Relaxed structures: Fm-3m ErSb(100) on Fm-3m TaC(100)

1 cell of ErSb(100) on 2 of TaC(100), with [01-1] along [001]; the film is strained by +3.0% and +3.0% in the plane and −0.6% along its normal. The learned potential PET-MAD placed the film on the substrate, for up to three pairs of terminations. DFT then relaxed up to 6 Å on each side of the interface, with the rest of the substrate held and the rest of the film rigid, and the same atoms of each slab alone.

The strained slab of Fm-3m ErSb(100) alone (4 Er and 4 Sb atoms), relaxed in r2SCAN+rVV10:
8
Lattice="3.1504 3.1504 0 -3.1504 3.1504 0 0 0 23.04" pbc="T T F"
Sb -1.065 4.203 6.862
Er 2.085 4.202 7.103
Er -1.065 4.2 9.965
Sb 2.085 4.201 10.059
Sb -1.067 4.199 13.024
Er 2.085 4.196 13.096
Er -1.071 4.196 16.003
Sb 2.082 4.198 16.233
